Relaxed structures: WB2

In WB2, every B atom was replaced by C or Ga. Each began in the structure of WB2, and the atoms and the lattice relaxed within its symmetry.

WB2 (R-3m), relaxed in WC (GPAW):
{"group": "R-3m", "cell": {"a": 3.001, "c": 20.975}, "sites": [["B", "6c", 0, 0, 0.1818], ["B", "6c", 0, 0, 0.3318], ["W", "6c", 0, 0, 0.0763]]}

WB2 (R-3m), relaxed in r2SCAN+SOC (our DFT code):
{"group": "R-3m", "cell": {"a": 3.007, "c": 20.963}, "sites": [["B", "6c", 0, 0, 0.1817], ["B", "6c", 0, 0, 0.3318], ["W", "6c", 0, 0, 0.0762]]}

WC2 (R-3m), unstable to distortion according to a learned potential, relaxed in r2SCAN (our DFT code):
{"group": "R-3m", "cell": {"a": 2.755, "c": 25.064}, "sites": [["C", "6c", 0, 0, 0.1834], ["C", "6c", 0, 0, 0.3245], ["W", "6c", 0, 0, 0.095]]}

WC2 (R-3m), unstable to distortion according to a learned potential, relaxed in PBEsol (our DFT code):
{"group": "R-3m", "cell": {"a": 2.744, "c": 24.79}, "sites": [["C", "6c", 0, 0, 0.1832], ["C", "6c", 0, 0, 0.3243], ["W", "6c", 0, 0, 0.0944]]}

WC2 (R-3m), unstable to distortion according to a learned potential, relaxed in BEEF-vdW (VASP):
{"group": "R-3m", "cell": {"a": 2.769, "c": 25.208}, "sites": [["C", "6c", 0, 0, 0.1833], ["C", "6c", 0, 0, 0.3246], ["W", "6c", 0, 0, 0.0951]]}

WC2 (R-3m), unstable to distortion according to a learned potential, relaxed in r2SCAN+SOC (our DFT code):
{"group": "R-3m", "cell": {"a": 2.754, "c": 25.098}, "sites": [["C", "6c", 0, 0, 0.1834], ["C", "6c", 0, 0, 0.3245], ["W", "6c", 0, 0, 0.0951]]}

WGa2 (R-3m), unstable to distortion according to a learned potential, relaxed in PBEsol (our DFT code):
{"group": "R-3m", "cell": {"a": 3.854, "c": 22.89}, "sites": [["Ga", "6c", 0, 0, 0.1924], ["Ga", "6c", 0, 0, 0.3199], ["W", "6c", 0, 0, 0.0727]]}

WGa2 (R-3m), unstable to distortion according to a learned potential, relaxed in BEEF-vdW (VASP):
{"group": "R-3m", "cell": {"a": 3.919, "c": 23.227}, "sites": [["Ga", "6c", 0, 0, 0.1925], ["Ga", "6c", 0, 0, 0.3195], ["W", "6c", 0, 0, 0.0727]]}

WGa2 (R-3m), unstable to distortion according to a learned potential, relaxed in WC (GPAW):
{"group": "R-3m", "cell": {"a": 3.872, "c": 23.124}, "sites": [["Ga", "6c", 0, 0, 0.1924], ["Ga", "6c", 0, 0, 0.318], ["W", "6c", 0, 0, 0.0733]]}

WGa2 (R-3m), unstable to distortion according to a learned potential, relaxed in r2SCAN+SOC (our DFT code):
{"group": "R-3m", "cell": {"a": 3.876, "c": 22.879}, "sites": [["Ga", "6c", 0, 0, 0.1922], ["Ga", "6c", 0, 0, 0.3203], ["W", "6c", 0, 0, 0.0725]]}

WGa2 (R-3m), unstable to distortion according to a learned potential, relaxed in HSE06 (our DFT code):
{"group": "R-3m", "cell": {"a": 3.842, "c": 23.28}, "sites": [["Ga", "6c", 0, 0, 0.1923], ["Ga", "6c", 0, 0, 0.3189], ["W", "6c", 0, 0, 0.0734]]}

WC2 (R-3m), held on the lattice of WB2, relaxed in r2SCAN (our DFT code):
{"group": "R-3m", "cell": {"a": 3.008, "c": 20.96}, "sites": [["C", "6c", 0, 0, 0.1894], ["C", "6c", 0, 0, 0.3105], ["W", "6c", 0, 0, 0.0884]]}

WC2 (R-3m), held on the lattice of WB2, relaxed in PBEsol (our DFT code):
{"group": "R-3m", "cell": {"a": 2.998, "c": 20.926}, "sites": [["C", "6c", 0, 0, 0.189], ["C", "6c", 0, 0, 0.3113], ["W", "6c", 0, 0, 0.0881]]}

WC2 (R-3m), held on the lattice of WB2, relaxed in BEEF-vdW (VASP):
{"group": "R-3m", "cell": {"a": 3.014, "c": 21.145}, "sites": [["C", "6c", 0, 0, 0.1891], ["C", "6c", 0, 0, 0.311], ["W", "6c", 0, 0, 0.0885]]}

WC2 (R-3m), held on the lattice of WB2, relaxed in r2SCAN+SOC (our DFT code):
{"group": "R-3m", "cell": {"a": 3.007, "c": 20.963}, "sites": [["C", "6c", 0, 0, 0.1894], ["C", "6c", 0, 0, 0.3105], ["W", "6c", 0, 0, 0.0884]]}
